Relaxed surfaces of ScCsTe4 (P4/nbm)

Miller indices refer to the conventional cell with roughly a = 6.7 Å, c = 9.3 Å. A slab's termination, or an adsorbate's site, needn't be the most stable one. Unless it was free, the lattice is the bulk crystal's, which may come from another functional.

A (001) slab (4 Cs, 4 Sc and 16 Te atoms), relaxed in r2SCAN+rVV10:
24
Lattice="6.687 0 0 0 6.687 0 0 0 34.9942" pbc="T T F"
Cs 5.015 5.015 8.503
Te 4 0.7 11.117
Te 6.031 2.644 11.117
Te 2.644 4 11.117
Te 0.7 6.031 11.117
Sc 1.672 1.672 12.844
Sc 5.015 5.015 12.842
Te 6.008 0.676 14.565
Te 4.023 2.667 14.565
Te 0.676 4.023 14.565
Te 2.667 6.008 14.565
Cs 1.672 1.672 17.496
Cs 5.015 5.015 17.498
Te 4.02 0.679 20.429
Te 6.011 2.664 20.429
Te 2.664 4.02 20.429
Te 0.679 6.011 20.429
Sc 5.015 5.015 22.15
Sc 1.672 1.672 22.152
Te 5.987 0.656 23.877
Te 4.043 2.687 23.877
Te 0.656 4.043 23.877
Te 2.687 5.987 23.877
Cs 1.672 1.672 26.491

A (001) slab (4 Cs, 4 Sc and 16 Te atoms), relaxed in r2SCAN+rVV10 with the first 8 atoms held:
24
Lattice="6.687 0 0 0 6.687 0 0 0 32.0642" pbc="T T F"
Cs 1.672 1.672 14.567
Cs 5.015 5.015 14.567
Te 4.02 0.677 17.497
Te 6.01 2.666 17.497
Te 2.666 4.02 17.497
Te 0.677 6.01 17.497
Sc 1.672 1.672 19.221
Sc 5.015 5.015 19.221
Te 4.02 0.677 8.184
Te 6.01 2.667 8.184
Te 2.667 4.02 8.184
Te 0.677 6.01 8.184
Sc 1.672 1.672 9.897
Sc 5.015 5.015 9.897
Te 6.006 0.681 11.698
Te 4.024 2.663 11.698
Te 0.681 4.024 11.698
Te 2.663 6.006 11.698
Te 6.019 0.668 20.957
Te 4.011 2.676 20.957
Te 0.668 4.011 20.957
Te 2.676 6.019 20.957
Cs 1.672 1.672 23.697
Cs 5.015 5.015 23.697

A (110) slab (6 Cs, 6 Sc and 24 Te atoms), relaxed in r2SCAN+rVV10:
36
Lattice="9.3071 0 0 0 9.4568 0 0 0 30.5652" pbc="T T F"
Te 9.293 0.705 8.157
Te 0.014 5.433 8.157
Te 7.646 2.373 9.595
Te 1.662 7.102 9.595
Cs 4.608 4.693 10.212
Cs 4.699 9.421 10.212
Sc 0.037 4.695 10.823
Sc 9.27 9.424 10.823
Te 1.778 2.279 11.352
Te 7.529 7.008 11.352
Te 7.48 3.72 13.005
Te 1.827 8.448 13.005
Te 7.533 0.911 13.123
Te 1.774 5.639 13.123
Te 1.777 2.4 14.188
Te 7.53 7.129 14.188
Sc 0.075 0 15.283
Cs 4.63 0 15.283
Cs 4.677 4.728 15.283
Sc 9.232 4.728 15.283
Te 7.53 2.328 16.378
Te 1.777 7.056 16.378
Te 1.774 3.817 17.442
Te 7.533 8.546 17.442
Te 1.827 1.008 17.56
Te 7.48 5.737 17.56
Te 7.529 2.449 19.213
Te 1.778 7.178 19.213
Sc 9.27 0.033 19.742
Sc 0.037 4.762 19.742
Cs 4.699 0.035 20.353
Cs 4.608 4.764 20.353
Te 1.662 2.355 20.971
Te 7.646 7.084 20.971
Te 0.014 4.024 22.408
Te 9.293 8.752 22.408

A (111) slab (12 Cs, 12 Sc and 48 Te atoms), relaxed in r2SCAN+rVV10 with the first 28 atoms held:
72
Lattice="11.4603 0 0 3.6567 17.2287 0 0 0 29.0267" pbc="T T F"
Cs 0.853 0.386 12.406
Cs 10.362 4.693 12.406
Cs 8.411 9.001 12.406
Cs 6.46 13.308 12.406
Te 2.652 3.797 12.879
Te 10.21 12.411 12.879
Te 6.612 4.046 13.186
Te 5.451 6.609 13.186
Te 2.711 12.66 13.186
Te 13.01 15.223 13.186
Te 7.402 0.757 14.44
Te 3.501 9.372 14.44
Sc 4.632 2.098 14.513
Sc 2.681 6.405 14.513
Sc 12.191 10.712 14.513
Sc 10.24 15.02 14.513
Te 11.371 7.746 14.586
Te 7.469 16.36 14.586
Te 1.862 1.894 15.84
Te 12.161 4.457 15.84
Te 9.42 10.509 15.84
Te 8.26 13.072 15.84
Te 4.661 4.707 16.148
Te 12.22 13.321 16.148
Cs 8.411 3.81 16.621
Cs 6.46 8.117 16.621
Cs 4.51 12.424 16.621
Cs 14.019 16.731 16.621
Cs 2.678 1.532 8.236
Cs 8.45 14.103 8.243
Te 5.646 9.301 8.328
Te 6.502 0.306 8.591
Te 2.925 8.994 8.576
Te 9.231 3.151 9.03
Te 5.089 12.117 8.974
Te 10.407 0.599 9.073
Te 6.48 5.618 9.121
Te 3.297 14.57 9.79
Sc 6.622 2.741 10.296
Te 4.079 4.421 10.254
Sc 12.081 16.047 10.34
Te 11.448 12.998 10.359
Sc 4.468 7.36 10.451
Sc 2.666 11.577 10.455
Te 12.131 9.604 11.608
Te 4.544 1.028 11.688
Te 1.785 7.027 11.675
Te 9.367 15.704 11.674
Te 8.625 1.294 11.984
Te 4.699 9.945 11.975
Te 6.247 15.823 17.042
Te 10.173 7.172 17.052
Te 10.328 16.09 17.338
Te 5.505 1.414 17.352
Te 2.741 7.514 17.419
Te 13.087 10.091 17.351
Sc 12.205 5.541 18.572
Sc 10.404 9.757 18.576
Sc 2.791 1.071 18.687
Te 3.424 4.119 18.668
Sc 8.25 14.377 18.731
Te 10.793 12.697 18.773
Te 11.575 2.547 19.236
Te 8.391 11.5 19.906
Te 5.641 13.967 19.997
Te 4.464 16.518 19.953
Te 9.782 5.001 20.052
Te 8.37 16.812 20.436
Te 11.947 8.123 20.451
Te 9.226 7.817 20.699
Cs 6.422 3.014 20.784
Cs 12.194 15.586 20.791

A (112) slab (8 Cs, 8 Sc and 32 Te atoms), relaxed in r2SCAN+rVV10 with the first 20 atoms held:
48
Lattice="9.4568 0 0 0 13.2685 0 0 0 28.787" pbc="T T F"
Te 7.093 2 11.99
Te 7.093 9.48 12.85
Te 0.957 0.997 12.977
Te 3.771 0.997 12.977
Cs 0 4.738 13.407
Cs 4.728 4.738 13.407
Sc 0 11.372 13.407
Sc 4.728 11.372 13.407
Te 0.957 8.478 13.837
Te 3.771 8.478 13.837
Te 7.093 13.263 13.964
Te 7.093 7.475 14.823
Te 2.364 11.898 15.307
Te 2.364 6.11 16.167
Te 5.686 10.896 16.294
Te 8.499 10.896 16.294
Cs 0 1.367 16.723
Cs 4.728 1.367 16.723
Sc 0 8.002 16.723
Sc 4.728 8.002 16.723
Te 7.093 1.655 8.33
Te 2.364 12.692 9.321
Te 2.364 2.5 9.461
Te 5.505 4.196 9.583
Te 8.68 4.196 9.583
Cs 4.773 8.123 9.996
Cs 9.412 8.123 9.996
Sc 4.867 1.322 10.191
Sc 9.319 1.322 10.191
Te 2.364 5.264 10.16
Te 5.696 11.786 10.461
Te 8.489 11.786 10.461
Te 2.364 10.855 11.474
Te 5.694 5.099 16.898
Te 8.491 5.099 16.898
Te 2.364 9.896 17.313
Te 2.364 4.069 18.1
Te 7.093 8.46 18.697
Sc 4.907 4.538 19.605
Sc 9.278 4.538 19.605
Te 7.093 2.593 19.739
Te 0.964 7.396 19.653
Te 3.764 7.396 19.653
Cs 0.007 11.346 20.018
Cs 4.721 11.346 20.018
Te 7.093 6.317 20.554
Te 0.936 2.082 20.673
Te 3.792 2.082 20.673

A (112) slab (8 Cs, 8 Sc and 32 Te atoms), relaxed in r2SCAN+rVV10 with the first 20 atoms held:
48
Lattice="9.4568 0 0 0 13.2685 0 0 0 28.787" pbc="T T F"
Te 7.093 2 11.99
Te 7.093 9.48 12.85
Te 0.957 0.997 12.977
Te 3.771 0.997 12.977
Cs 0 4.738 13.407
Cs 4.728 4.738 13.407
Sc 0 11.372 13.407
Sc 4.728 11.372 13.407
Te 0.957 8.478 13.837
Te 3.771 8.478 13.837
Te 7.093 13.263 13.964
Te 7.093 7.475 14.823
Te 2.364 11.898 15.307
Te 2.364 6.11 16.167
Te 5.686 10.896 16.294
Te 8.499 10.896 16.294
Cs 0 1.367 16.723
Cs 4.728 1.367 16.723
Sc 0 8.002 16.723
Sc 4.728 8.002 16.723
Te 7.093 1.533 8.302
Te 2.364 12.722 9.323
Te 2.364 2.542 9.532
Te 5.55 4.2 9.591
Te 8.635 4.2 9.591
Cs 4.785 8.115 9.97
Cs 9.401 8.115 9.97
Sc 4.881 1.326 10.174
Sc 9.304 1.326 10.174
Te 2.364 5.295 10.233
Te 5.698 11.773 10.486
Te 8.487 11.773 10.486
Te 2.364 10.863 11.459
Te 5.697 5.101 16.903
Te 8.488 5.101 16.903
Te 2.364 9.896 17.314
Te 2.364 4.075 18.107
Te 7.093 8.466 18.697
Sc 4.911 4.545 19.611
Sc 9.274 4.545 19.611
Te 7.093 2.593 19.743
Te 0.966 7.402 19.655
Te 3.762 7.402 19.655
Cs 0.008 11.355 20.014
Cs 4.721 11.355 20.014
Te 7.093 6.328 20.56
Te 0.936 2.097 20.685
Te 3.793 2.097 20.685
